Relaxed point defects in O3La3Se2Cu (P4/nmm)

Each is one defect in a periodic cell, named by the atoms that it adds and removes. Nearby atoms may have rearranged, and its site needn't be the most stable one. Unless it was free, the lattice is the bulk crystal's, which may come from another functional.

O in place of one Cu atom (Cu9La30O31Se20, charge -3), loosely relaxed in r2SCAN:
90
Lattice="8.072 -4.036 0 4.036 8.072 0 0 0 21.6213" pbc="T T T"
O 5.03 -1.007 0.004
O 9.068 -1.005 0
O 3.011 1.014 0.01
O 7.054 1.015 0
O 5.034 3.031 0.005
O 5.032 7.069 0.002
La 0.987 1.016 1.228
La 5.038 1.013 1.23
La 9.069 1.017 1.223
La 9.071 5.046 1.221
La 5.032 5.052 1.223
Se 2.995 -1.045 3.128
Se 7.028 -1.043 3.118
Se 2.988 2.985 3.123
Se 7.019 2.999 3.115
Se 11.072 2.989 3.12
La 0.973 0.925 5.144
La 4.979 0.909 5.149
La 9.023 0.911 5.121
La 4.992 4.964 5.146
La 9.021 4.971 5.132
O 7.015 -3.101 6.292
O 4.985 -1.096 6.341
O 9.032 -1.089 6.329
O 7.008 0.911 6.323
O 4.986 2.937 6.298
O 9.026 2.939 6.266
O 2.969 4.961 6.302
O 7.012 4.973 6.329
O 5.005 6.991 6.325
O 2.976 0.918 6.359
La 7.014 -1.11 7.627
La 7.021 2.942 7.592
La 2.972 2.953 7.635
La 11.042 2.956 7.597
La 2.97 -1.103 7.677
Se 4.961 4.93 9.144
Se 9.098 4.92 9.15
Se 5.017 0.919 9.162
Se 9.011 0.998 9.214
Se 0.977 0.994 9.267
Cu 7.02 4.497 10.457
Cu 2.971 5.402 10.63
Cu 7.007 -2.913 10.721
Cu 9.014 -0.993 10.736
Cu 4.96 7.059 10.685
Cu 6.837 0.837 10.822
Cu 9.136 3.051 10.754
Cu 5.036 2.793 10.898
Cu 3.945 0.439 11.145
Se 6.991 6.376 11.846
Se 3.02 3.516 12.077
Se 7.114 -1.027 12.319
Se 7.15 2.834 12.279
Se 11.13 3.202 12.281
O 3.309 0.825 12.901
La 1.338 1.1 13.867
La 5.154 5.092 13.915
La 9.184 5.132 13.937
La 9.206 1.056 13.968
La 5.127 1.079 14.059
O 7.179 -2.96 15.233
O 9.203 3.113 15.221
O 7.184 5.094 15.229
O 5.204 7.119 15.181
O 5.153 -0.983 15.3
O 9.253 -0.945 15.252
O 5.166 3.131 15.306
O 3.147 5.137 15.254
O 7.256 1.06 15.364
O 3.149 1.094 15.55
La 7.232 -0.987 16.426
La 7.217 3.102 16.444
La 11.262 3.135 16.371
La 3.14 -0.971 16.48
La 3.162 3.14 16.514
Se 1.019 1.033 18.538
Se 9.134 1.029 18.528
Se 5.088 5.096 18.521
Se 9.115 5.059 18.513
Se 5.098 1.037 18.562
La 3.011 -0.999 20.373
La 7.046 -1.003 20.367
La 3.013 3.026 20.379
La 7.045 3.029 20.367
La 11.09 3.029 20.354
O 7.048 -3.026 21.611
O 9.07 3.03 21.61
O 3.015 5.047 21.615
O 7.051 5.051 21.616

O in place of one Cu atom (Cu9La30O31Se20, charge +2, atomic moments summing to 0.8 μB), relaxed in r2SCAN:
90
Lattice="8.072 -4.036 0 4.036 8.072 0 0 0 21.6213" pbc="T T T"
O 9.094 -0.994 -0.001
O 3.042 1.026 0
O 5.059 3.043 0.002
O 9.095 3.043 0.004
O 3.039 5.058 0.005
O 7.077 5.062 0
La 1.021 1.021 1.216
La 5.062 1.021 1.221
La 9.09 1.023 1.223
La 5.061 5.06 1.225
La 9.094 5.061 1.229
Se 3.029 -0.975 3.18
Se 7.073 -0.989 3.178
Se 3.038 3.059 3.184
Se 7.077 3.063 3.189
Se 11.108 3.051 3.178
La 5.029 1.042 5.027
La 1.014 1.058 5.022
La 9.114 1.083 5.042
La 5.057 5.076 5.04
La 9.074 5.068 5.059
O 7.077 -2.994 6.308
O 5.035 -0.972 6.287
O 9.094 -0.943 6.267
O 3.011 1.043 6.336
O 7.071 1.063 6.268
O 5.046 3.047 6.306
O 3.057 5.1 6.349
O 7.054 5.068 6.346
O 5.055 7.1 6.262
O 9.102 3.068 6.354
La 7.045 -0.949 7.437
La 2.991 -0.972 7.532
La 7.072 3.037 7.494
La 3.025 3.065 7.481
La 11.19 3.089 7.539
O 1.136 -0.361 9.154
Se 5.11 0.948 9.373
Se 9.122 0.966 9.404
Se 0.865 1.452 9.396
Se 9.045 5.04 9.394
Se 5.035 4.766 9.452
Cu 7.021 -2.843 10.825
Cu 5.025 -0.99 10.827
Cu 7.088 0.999 10.797
Cu 9.093 2.992 10.825
Cu 7.06 4.954 10.824
Cu 5.018 2.801 10.894
Cu 3.035 5.052 10.87
Cu 5.138 6.707 10.942
Cu 9.14 -0.839 11.133
Se 11.156 3.135 12.176
Se 3.068 -1.098 12.255
Se 7.022 -0.938 12.347
Se 7.099 2.981 12.282
Se 3.095 3.055 12.377
La 1.06 1.016 14.111
La 5.067 1.014 14.139
La 9.137 1.018 14.145
La 5.08 5.044 14.13
La 9.104 5.053 14.133
O 7.108 -3.019 15.291
O 5.073 -1.009 15.32
O 9.122 -1.005 15.304
O 3.056 1.006 15.326
O 7.1 1.012 15.314
O 5.081 3.027 15.324
O 9.126 3.036 15.314
O 7.096 5.037 15.332
O 3.069 5.064 15.338
O 5.082 7.07 15.29
La 3.054 -1.01 16.589
La 7.105 -1.008 16.577
La 3.062 3.032 16.593
La 7.102 3.023 16.592
La 11.147 3.045 16.588
Se 1.036 1.018 18.431
Se 5.073 1.012 18.437
Se 9.099 1.018 18.434
Se 5.072 5.051 18.441
Se 9.108 5.053 18.435
La 3.039 -0.992 20.403
La 7.076 -0.995 20.397
La 3.039 3.044 20.401
La 7.077 3.043 20.406
La 11.108 3.039 20.4
O 7.075 -3.013 21.616
O 5.059 -0.994 21.618
O 7.076 1.023 21.616
O 5.056 7.077 21.618

O in place of one Cu atom (Cu9La30O31Se20, charge -2, atomic moments summing to 0.8 μB), relaxed in r2SCAN:
90
Lattice="8.072 -4.036 0 4.036 8.072 0 0 0 21.6213" pbc="T T T"
O 5.039 -1.011 -0.002
O 9.074 -1.011 0
O 3.019 1.007 0.002
O 5.039 7.06 -0.001
La 0.995 1.008 1.224
La 5.044 1.01 1.224
La 9.073 1.012 1.221
La 5.038 5.042 1.219
La 9.075 5.042 1.215
Se 3.031 -1.069 3.14
Se 7.056 -1.063 3.138
Se 3.022 2.964 3.146
Se 7.063 2.98 3.133
Se 11.109 2.974 3.14
La 1.038 0.89 5.126
La 5.048 0.875 5.125
La 9.093 0.872 5.107
La 5.055 4.929 5.123
La 9.092 4.937 5.115
O 7.082 -3.135 6.298
O 5.051 -1.126 6.341
O 9.095 -1.127 6.334
O 7.07 0.875 6.328
O 5.054 2.902 6.298
O 9.091 2.904 6.267
O 3.033 4.927 6.307
O 7.073 4.937 6.324
O 5.068 6.955 6.327
O 3.042 0.882 6.353
La 3.037 -1.137 7.643
La 7.078 -1.146 7.617
La 3.043 2.909 7.612
La 7.087 2.902 7.56
La 11.106 2.921 7.583
Se 9.078 0.937 9.23
Se 4.991 4.893 9.179
Se 9.175 4.884 9.171
Se 5.055 0.885 9.259
Se 1.044 0.961 9.307
Cu 7.106 4.485 10.399
Cu 9.118 2.945 10.738
Cu 3.015 5.324 10.704
Cu 4.943 7.036 10.716
Cu 7.072 -2.903 10.771
Cu 9.078 -1.056 10.81
Cu 7.059 0.958 10.782
Cu 5.019 2.812 10.814
Cu 3.664 0.457 11.071
Se 7.005 6.356 11.803
Se 3.064 3.439 12.177
Se 7.093 -0.955 12.302
Se 7.102 2.94 12.283
Se 11.093 3.198 12.292
O 3.138 0.639 12.861
La 1.196 1.164 13.932
La 5.012 1.148 14.011
La 9.135 1.105 13.984
La 5.07 5.166 13.972
La 9.131 5.182 13.961
O 7.1 -2.898 15.247
O 9.129 3.16 15.22
O 7.114 5.159 15.233
O 5.119 7.185 15.216
O 5.072 -0.902 15.254
O 9.16 -0.876 15.274
O 7.147 1.124 15.306
O 5.087 3.181 15.281
O 3.07 5.194 15.282
O 3.077 1.167 15.489
La 7.122 -0.895 16.438
La 7.127 3.154 16.443
La 11.162 3.194 16.419
La 3.073 -0.897 16.483
La 3.082 3.193 16.528
Se 1 1.055 18.514
Se 5.08 1.052 18.524
Se 9.104 1.059 18.503
Se 5.07 5.101 18.51
Se 9.09 5.087 18.486
La 3.019 -1.011 20.375
La 7.054 -1.013 20.367
La 3.018 3.021 20.382
La 7.057 3.024 20.363
La 11.094 3.024 20.36
O 7.056 -3.032 21.611
O 7.06 1.008 21.614
O 5.04 3.023 21.617
O 9.076 3.023 21.61
O 3.021 5.042 21.615
O 7.058 5.044 21.613

Se in place of one La atom (Cu10La29O30Se21, charge +1), loosely relaxed in r2SCAN:
90
Lattice="8.072 -4.036 0 4.036 8.072 0 0 0 21.6213" pbc="T T T"
O 7.342 -3.023 0.017
O 9.119 -1.281 0.016
O 2.788 0.974 0.014
O 7.123 0.956 0.045
O 7.037 5.064 0.048
O 5.043 7.306 0.015
O 5.025 2.968 0.05
O 9.138 3.052 0.054
Se 1.03 0.993 0.669
La 5.036 0.97 1.334
La 9.119 0.967 1.336
La 9.126 5.05 1.33
La 5.045 5.053 1.336
Se 7.07 3.017 3.096
Se 3.112 -1.133 3.153
Se 6.994 -0.899 3.158
Se 10.989 2.95 3.154
Se 3.151 3.1 3.155
La 1.002 1.017 4.98
La 5.05 1.012 5.154
La 9.075 1.027 5.155
La 5.035 5.038 5.154
La 9.061 5.055 5.158
O 7.078 -3.018 6.302
O 9.078 -1.025 6.296
O 2.999 1.012 6.299
O 5.035 7.09 6.291
O 5.039 -1.002 6.386
O 7.061 1.019 6.395
O 5.043 3.027 6.388
O 9.069 3.037 6.388
O 3.021 5.05 6.389
O 7.05 5.047 6.392
La 2.997 -0.984 7.582
La 7.081 -1.023 7.585
La 3.001 3.011 7.583
La 7.056 3.034 7.649
La 11.113 3.053 7.583
Se 1.005 1.012 9.333
Se 5.036 1.007 9.334
Se 9.081 1.006 9.334
Se 5.042 5.052 9.347
Se 9.087 5.055 9.33
Cu 7.05 -3.044 10.814
Cu 5.031 -0.996 10.811
Cu 9.097 -1.022 10.814
Cu 3.026 1.014 10.814
Cu 7.081 1.024 10.811
Cu 5.03 3.009 10.807
Cu 9.086 3.039 10.805
Cu 7.079 5.03 10.807
Cu 3.013 5.06 10.808
Cu 5.064 7.076 10.809
Se 3.028 -1.011 12.313
Se 7.058 -1.002 12.301
Se 3.026 3.034 12.314
Se 7.061 3.027 12.313
Se 11.098 3.03 12.313
La 1.004 1.015 13.962
La 5.047 1.014 13.993
La 9.073 1.021 13.994
La 5.04 5.042 13.99
La 9.066 5.05 13.993
O 7.057 -3.022 15.244
O 9.074 -1.004 15.238
O 3.022 1.015 15.246
O 5.039 7.067 15.238
O 5.039 -1.004 15.267
O 7.06 1.016 15.282
O 5.043 3.029 15.275
O 9.071 3.036 15.273
O 7.052 5.047 15.282
O 3.022 5.051 15.269
La 3.01 -0.99 16.456
La 7.066 -1.016 16.459
La 3.007 3.026 16.456
La 7.057 3.032 16.49
La 11.101 3.043 16.456
Se 1.018 1.005 18.456
Se 9.095 0.978 18.548
Se 9.111 5.032 18.544
Se 5.062 5.053 18.549
Se 5.034 1 18.551
La 3.079 -1.098 20.345
La 7.051 -0.958 20.342
La 3.112 3.047 20.345
La 11.046 2.98 20.341
La 7.083 3.011 20.474
O 5.064 -1.025 21.611
O 3.045 5.033 21.612

Se in place of one La atom (Cu10La29O30Se21, charge -1), loosely relaxed in r2SCAN:
90
Lattice="8.072 -4.036 0 4.036 8.072 0 0 0 21.6213" pbc="T T T"
O 5.04 -1.022 0.037
O 7.078 5.028 0.046
O 3.075 5.073 0.032
O 5.089 7.051 0.003
O 7.031 0.985 0.084
O 5.029 3.02 0.08
O 9.073 2.977 0.058
Se 1.089 0.929 0.257
La 5.003 0.981 1.344
La 9.094 0.951 1.336
La 9.133 5.016 1.334
La 5.06 5.074 1.335
Se 7.051 3.033 3.228
Se 3.102 -1.128 3.27
Se 6.981 -0.889 3.266
Se 10.988 2.946 3.266
Se 3.15 3.117 3.26
La 1.006 1.014 4.931
La 5.055 1.01 5.14
La 9.08 1.029 5.135
La 5.042 5.038 5.139
La 9.066 5.056 5.137
O 7.087 -3.019 6.304
O 9.082 -1.028 6.296
O 2.998 1.011 6.302
O 5.039 7.094 6.297
O 5.043 -1.004 6.409
O 7.066 1.02 6.414
O 5.048 3.027 6.409
O 9.073 3.038 6.405
O 3.024 5.05 6.409
O 7.057 5.045 6.414
La 2.997 -0.981 7.565
La 7.088 -1.027 7.566
La 3.001 3.007 7.565
La 7.062 3.033 7.644
La 11.12 3.056 7.565
Se 1.01 1.012 9.338
Se 5.039 1.008 9.336
Se 9.083 1 9.336
Se 9.09 5.053 9.338
Se 5.042 5.053 9.351
Cu 7.049 -3.042 10.816
Cu 5.028 -0.993 10.811
Cu 9.097 -1.022 10.815
Cu 3.036 1.015 10.818
Cu 7.079 1.025 10.81
Cu 5.028 3.011 10.808
Cu 9.091 3.03 10.806
Cu 7.078 5.03 10.808
Cu 3.011 5.062 10.81
Cu 5.062 7.078 10.812
Se 3.029 -1.012 12.311
Se 7.062 -1.004 12.296
Se 3.029 3.033 12.313
Se 7.064 3.026 12.308
Se 11.101 3.029 12.313
La 1.007 1.013 13.996
La 5.055 1.009 14.01
La 9.081 1.018 14.012
La 5.045 5.036 14.008
La 9.074 5.047 14.011
O 7.055 -3.023 15.234
O 9.081 -1 15.228
O 3.034 1.011 15.232
O 5.044 7.057 15.223
O 5.045 -1.007 15.256
O 7.067 1.012 15.268
O 5.048 3.023 15.262
O 9.078 3.032 15.261
O 3.028 5.046 15.262
O 7.058 5.043 15.267
La 3.015 -0.996 16.479
La 7.07 -1.016 16.493
La 3.016 3.02 16.485
La 7.064 3.028 16.51
La 11.108 3.039 16.485
Se 1.013 1.011 18.262
Se 9.092 1.028 18.445
Se 9.074 5.042 18.442
Se 5.057 0.992 18.458
Se 5.05 5.039 18.456
La 3.115 -1.109 20.375
La 11.044 3.008 20.408
La 3.071 3.082 20.414
La 7.075 -1.007 20.452
La 7.052 2.984 20.486
O 6.955 -3.059 21.605
O 9.131 -0.888 21.588
O 3.049 0.965 21.614

Se in place of one La atom (Cu10La29O30Se21, charge -3), loosely relaxed in r2SCAN:
90
Lattice="8.072 -4.036 0 4.036 8.072 0 0 0 21.6213" pbc="T T T"
O 6.797 -1.015 0.034
O 8.694 1.05 0.193
O 4.728 5.013 0.204
O 8.882 5.039 0.218
La 6.931 -3.06 1.246
La 6.611 1.033 1.209
La 2.696 4.956 1.231
La 6.777 5.209 1.163
Se 1.783 0.054 1.833
Se 6.518 -0.997 3.583
Se 10.554 3.013 3.615
Se 6.566 3.087 3.57
Se 2.54 3.129 3.702
Se 2.533 -1.073 3.811
La 0.532 1.026 5.174
La 8.606 1.015 5.226
La 4.551 1.058 5.203
La 8.622 5.02 5.235
La 4.503 5.034 5.251
O 6.581 -3.015 6.484
O 4.549 -0.993 6.472
O 8.574 -1.008 6.492
O 2.531 1.021 6.494
O 6.567 1.029 6.484
O 4.553 3.032 6.533
O 8.595 3.037 6.515
O 6.576 5.055 6.489
O 4.545 7.084 6.509
O 10.593 1.025 6.564
La 2.535 -0.998 7.669
La 6.561 -0.993 7.662
La 2.517 3.024 7.689
La 6.575 3.04 7.688
La 10.621 3.049 7.7
Se 8.58 -3.012 9.379
Se 4.556 1.013 9.358
Se 8.585 1.019 9.36
Se 4.557 5.053 9.367
Se 8.583 5.052 9.36
Cu 6.539 -3 10.818
Cu 4.583 -0.996 10.806
Cu 8.593 -0.981 10.813
Cu 2.54 0.992 10.806
Cu 6.571 1.047 10.809
Cu 4.564 3.026 10.804
Cu 8.595 3.017 10.814
Cu 2.534 5.062 10.81
Cu 6.571 5.073 10.81
Cu 4.581 7.076 10.81
Se 2.558 -0.999 12.273
Se 6.587 -0.987 12.274
Se 2.549 3.03 12.259
Se 6.581 3.049 12.27
Se 10.623 3.04 12.261
La 0.546 1.017 13.943
La 4.572 1.014 13.934
La 8.609 1.019 13.925
La 4.572 5.054 13.937
La 8.606 5.051 13.931
O 6.591 -3.021 15.11
O 4.571 -1.008 15.125
O 8.611 -0.994 15.124
O 2.559 1.012 15.13
O 6.594 1.016 15.119
O 4.571 3.035 15.118
O 8.606 3.032 15.116
O 2.549 5.052 15.128
O 6.591 5.052 15.134
O 4.577 7.067 15.127
La 2.557 -1.007 16.407
La 6.595 -1.007 16.383
La 2.556 3.035 16.393
La 6.595 3.031 16.397
La 10.623 3.036 16.397
Se 0.518 1.022 17.995
Se 4.558 1.016 17.987
Se 4.53 5.034 18.003
Se 8.65 5 18.027
Se 8.552 1.05 18.072
La 4.835 -1 20.355
La 8.752 -1.005 20.411
La 4.723 3.02 20.425
La 4.736 7.044 20.393
La 8.766 3.056 20.527
O 6.825 6.534 20.809
O 2.693 3.286 21.236
O 0.624 1.006 21.41
O 4.862 1.001 21.462
O 10.776 2.965 21.581
O 6.768 3.114 21.59

Se in place of one La atom (Cu10La29O30Se21, charge -5), loosely relaxed in r2SCAN:
90
Lattice="8.072 -4.036 0 4.036 8.072 0 0 0 21.6213" pbc="T T T"
O 8.222 1.001 0.177
O 6.308 -0.946 0.316
O 10.325 2.807 0.293
O 4.292 4.999 0.268
O 8.399 5.042 0.316
Se 1.226 0.994 1.093
La 10.298 0.69 1.197
La 6.329 5.269 1.191
La 6.433 -3.064 1.343
La 6.191 1.102 1.256
Se 6.828 3.085 3.592
Se 2.869 -1.08 3.701
Se 6.806 -0.925 3.67
Se 10.81 2.941 3.665
Se 2.889 3.085 3.723
La 0.782 1.01 5.04
La 4.775 1.017 5.214
La 8.825 1.023 5.22
La 4.791 5.05 5.218
La 8.801 5.048 5.223
O 6.818 -3.018 6.459
O 4.783 -1.002 6.55
O 8.824 -1.017 6.463
O 2.749 1.012 6.474
O 6.8 1.022 6.53
O 8.808 3.034 6.542
O 4.783 7.093 6.471
O 4.789 3.025 6.552
O 6.796 5.037 6.568
O 2.759 5.062 6.562
La 6.822 -1.022 7.639
La 2.744 3.022 7.647
La 10.853 3.063 7.648
La 2.742 -0.991 7.654
La 6.794 3.026 7.712
Se 0.72 1.016 9.381
Se 4.738 1.009 9.372
Se 8.778 1.004 9.39
Se 4.743 5.057 9.394
Se 8.8 5.06 9.387
Cu 6.782 -3.041 10.828
Cu 4.611 -0.993 10.82
Cu 8.676 -1.019 10.825
Cu 2.75 0.99 10.825
Cu 6.751 0.988 10.82
Cu 4.609 3.012 10.814
Cu 8.675 3.045 10.816
Cu 2.724 5.022 10.822
Cu 6.776 5.039 10.82
Cu 4.641 7.079 10.82
Se 2.622 -1.02 12.297
Se 6.658 -1.021 12.286
Se 2.62 3.013 12.294
Se 6.654 3.019 12.275
Se 10.696 3.014 12.285
La 0.595 0.994 13.974
La 4.629 0.999 13.974
La 8.663 1.001 13.955
La 4.62 5.034 13.973
La 8.657 5.034 13.967
O 6.642 -3.038 15.144
O 4.632 -1.024 15.142
O 8.664 -1.011 15.138
O 2.619 1 15.125
O 6.654 0.996 15.137
O 8.661 3.013 15.138
O 6.637 5.033 15.134
O 4.62 7.049 15.134
O 4.621 3.02 15.151
O 2.594 5.04 15.154
La 6.647 -1.02 16.433
La 6.642 3.015 16.443
La 10.669 3.022 16.449
La 2.602 -1.022 16.452
La 2.598 3.019 16.45
Se 0.698 1.006 17.946
Se 4.659 0.975 17.992
Se 8.593 5.006 17.996
Se 4.572 5.068 18.01
Se 8.601 1.041 18.095
La 4.377 3.041 20.381
O 6.899 -3.103 20.502
La 8.218 -1.156 20.479
La 4.485 -1.066 20.461
La 4.229 7.141 20.503
La 8.49 3.079 20.626
O 2.277 3.445 20.857
O 6.401 6.606 20.879
O 4.493 1.036 21.397
O 6.398 3.149 21.598

Se in place of one La atom (Cu10La29O30Se21, charge -4, atomic moments summing to 0.7 μB), relaxed in r2SCAN:
90
Lattice="8.072 -4.036 0 4.036 8.072 0 0 0 21.6213" pbc="T T T"
O 10.413 2.946 0.017
O 6.425 -0.919 0.118
O 8.317 1.102 0.182
O 4.352 5.024 0.228
O 8.546 5.081 0.288
La 10.397 0.912 1.243
La 6.421 5.282 1.202
La 6.655 -3.03 1.253
La 6.264 1.094 1.257
Se 1.48 0.195 1.722
Se 6.688 -0.971 3.605
Se 6.709 3.06 3.593
Se 10.626 2.968 3.654
Se 2.745 3.095 3.67
Se 2.74 -1.168 3.832
La 0.67 0.962 5.079
La 4.674 0.997 5.22
La 8.722 0.978 5.223
La 4.661 4.998 5.244
La 8.712 4.983 5.24
O 6.712 -3.059 6.466
O 8.712 -1.058 6.462
O 4.685 -1.037 6.529
O 2.649 0.978 6.475
O 6.692 0.981 6.51
O 4.676 2.982 6.549
O 8.705 2.989 6.546
O 4.669 7.048 6.492
O 2.647 5.021 6.566
O 6.69 4.988 6.574
La 6.707 -1.058 7.645
La 2.648 -1.036 7.655
La 2.634 2.98 7.663
La 6.689 2.984 7.715
La 10.745 3.017 7.673
Se 0.632 0.987 9.379
Se 4.66 0.977 9.372
Se 8.688 0.97 9.368
Se 4.645 5.029 9.392
Se 8.704 5.017 9.38
Cu 6.678 -2.995 10.814
Cu 4.657 -1.042 10.811
Cu 8.683 -1.032 10.815
Cu 2.664 1.03 10.817
Cu 6.67 1.031 10.813
Cu 4.614 3.001 10.812
Cu 8.686 2.975 10.81
Cu 2.607 5.07 10.822
Cu 6.672 5.064 10.809
Cu 4.648 7.049 10.821
Se 2.637 -0.994 12.28
Se 6.67 -0.987 12.283
Se 2.624 3.041 12.286
Se 6.661 3.046 12.268
Se 10.703 3.051 12.28
La 0.623 1.029 13.935
La 4.656 1.028 13.932
La 8.687 1.04 13.923
La 4.653 5.069 13.938
La 8.681 5.069 13.927
O 6.666 -3.003 15.104
O 4.652 -0.992 15.132
O 8.69 -0.975 15.107
O 2.648 1.025 15.113
O 6.675 1.033 15.123
O 4.654 3.047 15.116
O 8.685 3.057 15.12
O 2.628 5.072 15.118
O 6.674 5.07 15.144
O 4.661 7.082 15.116
La 2.634 -0.982 16.417
La 6.675 -0.992 16.385
La 2.633 3.051 16.39
La 6.671 3.05 16.406
La 10.707 3.057 16.396
Se 0.673 1.056 17.923
Se 4.709 1.026 18.01
Se 8.691 1.129 18.048
Se 4.619 5.039 17.984
Se 8.769 5.051 18.063
La 8.351 -0.91 20.349
La 4.498 -0.961 20.422
La 4.371 3.058 20.436
La 4.389 7.068 20.398
La 8.434 3.129 20.574
O 6.482 6.492 20.768
O 8.01 -2.964 21.054
O 2.293 3.32 21.178
O 4.517 1.062 21.464
O 6.407 3.16 21.61

Se in place of one Cu atom (Cu9La30O30Se21, charge +1), loosely relaxed in r2SCAN:
90
Lattice="8.072 -4.036 0 4.036 8.072 0 0 0 21.6213" pbc="T T T"
O 7.065 -3.027 0.006
O 5.044 -1.009 -0.002
O 9.081 -1.009 0.007
O 3.028 1.01 0
O 9.082 3.029 0.004
O 3.025 5.046 0.003
O 7.063 5.046 0.003
O 5.044 7.062 0.007
La 1.012 1.008 1.238
La 5.048 1.011 1.225
La 9.078 1.011 1.234
La 5.044 5.043 1.235
La 9.079 5.048 1.234
Se 3.024 -1.008 3.163
Se 7.062 -1.015 3.158
Se 3.029 3.02 3.162
Se 7.064 3.033 3.158
Se 11.104 3.023 3.168
La 5.036 1.012 5.049
La 1.008 1.012 5.084
La 9.091 0.989 5.054
La 5.053 5.049 5.071
La 9.074 5.037 5.06
O 7.05 -3.027 6.305
O 5.035 -1.006 6.293
O 9.086 -1.012 6.338
O 3.029 1.011 6.325
O 7.067 1.003 6.271
O 5.043 3.023 6.302
O 9.079 3.009 6.289
O 3.033 5.03 6.315
O 7.065 5.046 6.318
O 5.049 7.069 6.327
La 3.039 -1.008 7.538
La 7.033 -0.986 7.521
La 3.043 3.017 7.542
La 7.057 3.001 7.521
La 11.076 3.02 7.51
Se 0.8 1.03 9.237
Se 9.045 4.99 9.227
Se 5.111 0.992 9.285
Se 9.078 1.01 9.29
Se 5.049 5.071 9.262
Cu 5.167 -1.045 10.705
Cu 9.139 -0.978 10.729
Cu 5.23 3.004 10.707
Cu 7.074 4.823 10.664
Cu 3.017 5.276 10.667
Cu 5.091 7.081 10.719
Cu 6.839 -3.042 10.823
Cu 7.069 1.019 10.821
Cu 9.087 3.009 10.804
Se 2.431 1.033 11.49
Se 3.145 -1.32 12.2
Se 3.19 3.352 12.205
Se 7.127 -1.018 12.286
Se 7.12 3.017 12.342
Se 11.144 3.05 12.31
La 5.078 1.005 14.053
La 9.099 1.014 14.091
La 9.115 5.018 14.107
La 5.081 5.066 14.119
La 0.969 1.016 14.181
O 5.058 -0.998 15.271
O 9.085 -0.99 15.333
O 3.054 1.015 15.265
O 7.061 1.011 15.288
O 5.06 3.022 15.274
O 9.094 3.011 15.322
O 3.045 5.045 15.322
O 7.092 5.045 15.332
O 5.059 7.058 15.348
O 7.039 -3.032 15.373
La 3.061 -0.996 16.56
La 7.057 -0.988 16.574
La 3.05 3.023 16.553
La 7.067 3.02 16.559
La 11.1 3.004 16.601
Se 1.024 1.014 18.444
Se 5.051 1.008 18.435
Se 9.077 1.015 18.449
Se 5.049 5.038 18.449
Se 9.082 5.056 18.447
La 3.024 -1.008 20.402
La 7.065 -1.012 20.403
La 3.024 3.029 20.402
La 7.066 3.031 20.4
La 11.1 3.03 20.409
O 7.065 1.01 21.614
O 5.046 3.028 21.618

Se in place of one Cu atom (Cu9La30O30Se21, charge +2, atomic moments summing to 0.9 μB), relaxed in r2SCAN:
90
Lattice="8.072 -4.036 0 4.036 8.072 0 0 0 21.6213" pbc="T T T"
O 7.066 -3.029 0.006
O 5.046 -1.009 -0.001
O 9.083 -1.011 0.005
O 3.029 1.007 -0.002
O 9.083 3.027 0.005
O 3.027 5.044 0.002
O 7.063 5.045 0.004
O 5.045 7.061 0.007
La 1.013 1.007 1.234
La 5.047 1.01 1.223
La 9.081 1.007 1.227
La 5.045 5.04 1.232
La 9.08 5.047 1.228
Se 3.024 -1.007 3.176
Se 7.066 -1.015 3.17
Se 3.028 3.022 3.175
Se 7.066 3.031 3.171
Se 11.104 3.023 3.179
La 5.04 1.01 5.022
La 9.092 0.99 5.025
La 5.056 5.048 5.046
La 9.076 5.04 5.033
La 1.012 1.011 5.052
O 7.055 -3.027 6.299
O 5.038 -1.006 6.288
O 9.092 -1.013 6.326
O 3.032 1.01 6.319
O 7.07 1.003 6.262
O 5.046 3.021 6.296
O 9.082 3.01 6.279
O 3.036 5.031 6.306
O 7.067 5.045 6.313
O 5.052 7.07 6.319
La 3.041 -1.008 7.503
La 7.042 -0.987 7.484
La 3.046 3.018 7.506
La 7.062 3 7.485
La 11.08 3.02 7.475
Se 0.817 1.034 9.242
Se 5.157 0.984 9.311
Se 9.103 1.03 9.297
Se 9.053 5.003 9.257
Se 5.061 5.065 9.275
Cu 7.076 4.819 10.645
Cu 5.125 -1.041 10.734
Cu 9.149 -0.956 10.732
Cu 5.186 2.983 10.725
Cu 3.04 5.301 10.65
Cu 5.079 7.081 10.73
Cu 6.914 -3.001 10.776
Cu 7.124 1.009 10.798
Cu 9.097 3.036 10.821
Se 2.421 1.028 11.486
Se 3.12 -1.325 12.206
Se 3.18 3.354 12.189
Se 7.108 -1.01 12.252
Se 7.107 3.005 12.298
Se 11.118 3.071 12.286
La 5.066 1.003 14.096
La 9.092 1.01 14.126
La 9.104 5.02 14.147
La 0.967 1.011 14.203
La 5.068 5.059 14.16
O 5.05 -1.001 15.288
O 9.078 -0.994 15.336
O 3.044 1.01 15.281
O 7.056 1.009 15.299
O 5.053 3.018 15.29
O 9.086 3.009 15.328
O 3.034 5.043 15.331
O 7.082 5.041 15.341
O 7.036 -3.033 15.377
O 5.049 7.056 15.353
La 3.049 -1.002 16.592
La 7.052 -0.991 16.603
La 3.04 3.02 16.582
La 7.063 3.018 16.592
La 11.092 3.005 16.628
Se 1.025 1.013 18.433
Se 5.045 1.006 18.43
Se 9.073 1.009 18.44
Se 5.046 5.034 18.438
Se 9.081 5.051 18.444
La 3.026 -1.013 20.408
La 7.067 -1.014 20.41
La 3.026 3.026 20.407
La 7.067 3.03 20.406
La 11.1 3.027 20.413
O 7.065 1.008 21.616
O 5.046 3.026 21.618
